Relaxed structures from a DFT study of atomic C adsorbed on Al/Ir-terminated IrAl(110)

They can include metastable forms and reference structures, such as a clean host or a free molecule. Learned potentials proposed many of the starting structures, and made any amorphous part.

A slab (Al32CIr32), relaxed in rev-vdW-DF2 with the first 32 atoms held:
65
Lattice="10.4141 0 0 -3.4714 9.8185 0 0 0 20" pbc="T T F"
Ir 0.868 1.227 6
Al 3.471 1.227 6
Ir 6.075 1.227 6
Al 8.678 1.227 6
Al 0 3.682 6
Ir 2.603 3.682 6
Al 5.207 3.682 6
Ir 7.81 3.682 6
Ir -0.868 6.136 6
Al 1.736 6.136 6
Ir 4.339 6.136 6
Al 6.943 6.136 6
Al -1.736 8.591 6
Ir 0.868 8.591 6
Al 3.471 8.591 6
Ir 6.075 8.591 6
Al 0 0 8.126
Ir 2.603 0 8.126
Al 5.207 0 8.126
Ir 7.81 0 8.126
Ir -0.868 2.455 8.126
Al 1.736 2.455 8.126
Ir 4.339 2.455 8.126
Al 6.943 2.455 8.126
Al -1.736 4.909 8.126
Ir 0.868 4.909 8.126
Al 3.471 4.909 8.126
Ir 6.075 4.909 8.126
Ir -2.603 7.364 8.126
Al 0 7.364 8.126
Ir 2.603 7.364 8.126
Al 5.207 7.364 8.126
Ir 0.866 1.226 10.202
Al 3.442 1.186 10.237
Ir 6.034 1.248 10.237
Ir 2.637 3.649 10.237
Al 5.207 3.682 10.236
Ir 7.778 3.714 10.237
Ir -0.865 6.137 10.202
Ir 4.381 6.116 10.237
Al 6.972 6.178 10.237
Ir 0.868 8.588 10.202
Ir 6.075 8.594 10.202
Al 8.677 1.228 10.275
Al 0 3.682 10.261
Al 1.738 6.135 10.275
Al -1.735 8.591 10.278
Al 3.472 8.591 10.261
Ir 2.61 0.008 12.287
Ir -0.848 2.465 12.276
Ir 0.849 4.898 12.276
Ir 2.608 7.385 12.276
Ir 7.805 7.355 12.287
Ir 4.336 9.796 12.276
Ir 4.362 2.486 12.388
Ir 6.053 4.878 12.388
Al 10.411 0.002 12.541
Al 1.709 2.447 12.531
Al 7.063 2.369 12.492
Al -1.708 4.917 12.53
Al 3.352 4.994 12.491
Al 0.004 7.361 12.541
Al 5.205 7.392 12.531
Al 1.738 9.79 12.53
C 5.21 3.68 13.573

A slab (Al32CIr32), relaxed in rev-vdW-DF2 with the first 32 atoms held:
65
Lattice="10.4141 0 0 -3.4714 9.8185 0 0 0 20" pbc="T T F"
Ir 0.868 1.227 6
Al 3.471 1.227 6
Ir 6.075 1.227 6
Al 8.678 1.227 6
Al 0 3.682 6
Ir 2.603 3.682 6
Al 5.207 3.682 6
Ir 7.81 3.682 6
Ir -0.868 6.136 6
Al 1.736 6.136 6
Ir 4.339 6.136 6
Al 6.943 6.136 6
Al -1.736 8.591 6
Ir 0.868 8.591 6
Al 3.471 8.591 6
Ir 6.075 8.591 6
Al 0 0 8.126
Ir 2.603 0 8.126
Al 5.207 0 8.126
Ir 7.81 0 8.126
Ir -0.868 2.455 8.126
Al 1.736 2.455 8.126
Ir 4.339 2.455 8.126
Al 6.943 2.455 8.126
Al -1.736 4.909 8.126
Ir 0.868 4.909 8.126
Al 3.471 4.909 8.126
Ir 6.075 4.909 8.126
Ir -2.603 7.364 8.126
Al 0 7.364 8.126
Ir 2.603 7.364 8.126
Al 5.207 7.364 8.126
Ir 0.868 1.23 10.202
Ir 6.075 1.224 10.202
Al 5.178 3.641 10.236
Ir 2.601 3.681 10.202
Ir 7.769 3.702 10.237
Ir 4.372 6.104 10.237
Al 6.942 6.137 10.236
Ir -0.901 6.169 10.238
Al -1.707 8.633 10.237
Ir 0.871 8.592 10.202
Ir 6.117 8.571 10.237
Al 3.471 1.227 10.278
Al 8.678 1.227 10.262
Al -0.002 3.683 10.275
Al 1.736 6.136 10.262
Al 3.473 8.59 10.275
Ir 7.814 0.021 12.277
Ir 9.542 2.434 12.277
Ir 4.345 2.463 12.287
Ir 0.886 4.92 12.277
Ir 2.586 7.353 12.277
Ir -0.874 9.809 12.287
Ir 6.096 4.94 12.387
Ir 7.788 7.333 12.387
Al -0.002 0.029 12.531
Al 6.945 2.426 12.531
Al 1.732 2.457 12.541
Al -1.616 4.825 12.49
Al 3.443 4.902 12.531
Al 0.028 7.371 12.53
Al 5.088 7.448 12.492
Al 1.739 9.816 12.541
C 6.943 6.136 13.572

A slab (Al32CIr32), relaxed in rev-vdW-DF2 with the first 32 atoms held:
65
Lattice="10.4141 0 0 -3.4714 9.8185 0 0 0 20" pbc="T T F"
Ir 0.868 1.227 6
Al 3.471 1.227 6
Ir 6.075 1.227 6
Al 8.678 1.227 6
Al 0 3.682 6
Ir 2.603 3.682 6
Al 5.207 3.682 6
Ir 7.81 3.682 6
Ir -0.868 6.136 6
Al 1.736 6.136 6
Ir 4.339 6.136 6
Al 6.943 6.136 6
Al -1.736 8.591 6
Ir 0.868 8.591 6
Al 3.471 8.591 6
Ir 6.075 8.591 6
Al 0 0 8.126
Ir 2.603 0 8.126
Al 5.207 0 8.126
Ir 7.81 0 8.126
Ir -0.868 2.455 8.126
Al 1.736 2.455 8.126
Ir 4.339 2.455 8.126
Al 6.943 2.455 8.126
Al -1.736 4.909 8.126
Ir 0.868 4.909 8.126
Al 3.471 4.909 8.126
Ir 6.075 4.909 8.126
Ir -2.603 7.364 8.126
Al 0 7.364 8.126
Ir 2.603 7.364 8.126
Al 5.207 7.364 8.126
Ir 0.868 1.227 10.165
Ir 6.075 1.227 10.207
Ir 7.859 3.647 10.235
Ir 2.615 3.698 10.207
Ir -0.868 6.136 10.207
Ir 4.339 6.136 10.202
Ir 0.819 8.626 10.235
Ir 6.063 8.575 10.207
Al 8.681 1.197 10.285
Al 3.469 1.258 10.285
Al 0.03 3.69 10.285
Al 5.23 3.691 10.251
Al 6.942 6.112 10.251
Al 1.736 6.161 10.251
Al -1.765 8.583 10.285
Al 3.449 8.582 10.251
Ir 2.468 0.095 12.288
Ir -0.733 2.36 12.288
Ir 4.419 2.503 12.274
Ir 6.114 4.881 12.273
Ir 0.887 5 12.274
Ir 7.791 7.272 12.274
Ir 2.564 7.392 12.273
Ir 4.26 9.77 12.274
Al 5.13 0.01 12.521
Al 7.02 2.444 12.521
Al -1.7 4.839 12.521
Al 3.536 5.001 12.536
Al 5.142 7.272 12.536
Al -0.036 7.434 12.521
Al 2 2.828 12.69
Al 6.679 9.445 12.69
C 0.868 1.228 12.832

A slab (Al32CIr32), relaxed in rev-vdW-DF2 with the first 32 atoms held:
65
Lattice="10.4141 0 0 -3.4714 9.8185 0 0 0 20" pbc="T T F"
Ir 0.868 1.227 6
Al 3.471 1.227 6
Ir 6.075 1.227 6
Al 8.678 1.227 6
Al 0 3.682 6
Ir 2.603 3.682 6
Al 5.207 3.682 6
Ir 7.81 3.682 6
Ir -0.868 6.136 6
Al 1.736 6.136 6
Ir 4.339 6.136 6
Al 6.943 6.136 6
Al -1.736 8.591 6
Ir 0.868 8.591 6
Al 3.471 8.591 6
Ir 6.075 8.591 6
Al 0 0 8.126
Ir 2.603 0 8.126
Al 5.207 0 8.126
Ir 7.81 0 8.126
Ir -0.868 2.455 8.126
Al 1.736 2.455 8.126
Ir 4.339 2.455 8.126
Al 6.943 2.455 8.126
Al -1.736 4.909 8.126
Ir 0.868 4.909 8.126
Al 3.471 4.909 8.126
Ir 6.075 4.909 8.126
Ir -2.603 7.364 8.126
Al 0 7.364 8.126
Ir 2.603 7.364 8.126
Al 5.207 7.364 8.126
Ir 0.856 1.21 10.207
Ir 6.025 1.262 10.236
Ir 2.603 3.682 10.164
Ir 7.81 3.682 10.207
Ir -0.818 6.101 10.235
Ir 4.351 6.153 10.207
Ir 0.868 8.591 10.207
Ir 6.075 8.591 10.202
Al 3.441 1.219 10.285
Al 8.655 1.219 10.251
Al 0.002 3.652 10.285
Al 5.205 3.713 10.285
Al 1.765 6.145 10.285
Al 6.965 6.146 10.251
Al -1.737 8.567 10.251
Al 3.472 8.616 10.251
Ir 7.771 0.029 12.273
Ir 9.467 2.406 12.274
Ir 4.202 2.551 12.289
Ir 1.005 4.813 12.289
Ir 6.155 4.957 12.274
Ir -2.564 7.335 12.273
Ir 2.623 7.455 12.274
Ir -0.886 9.727 12.274
Al 5.171 0.069 12.52
Al 6.865 2.465 12.521
Al -1.659 4.898 12.521
Al 0.036 7.295 12.521
Al 5.272 7.456 12.536
Al 6.878 9.726 12.536
Al 1.471 2.079 12.69
Al 3.738 5.283 12.689
C 2.602 3.683 12.835
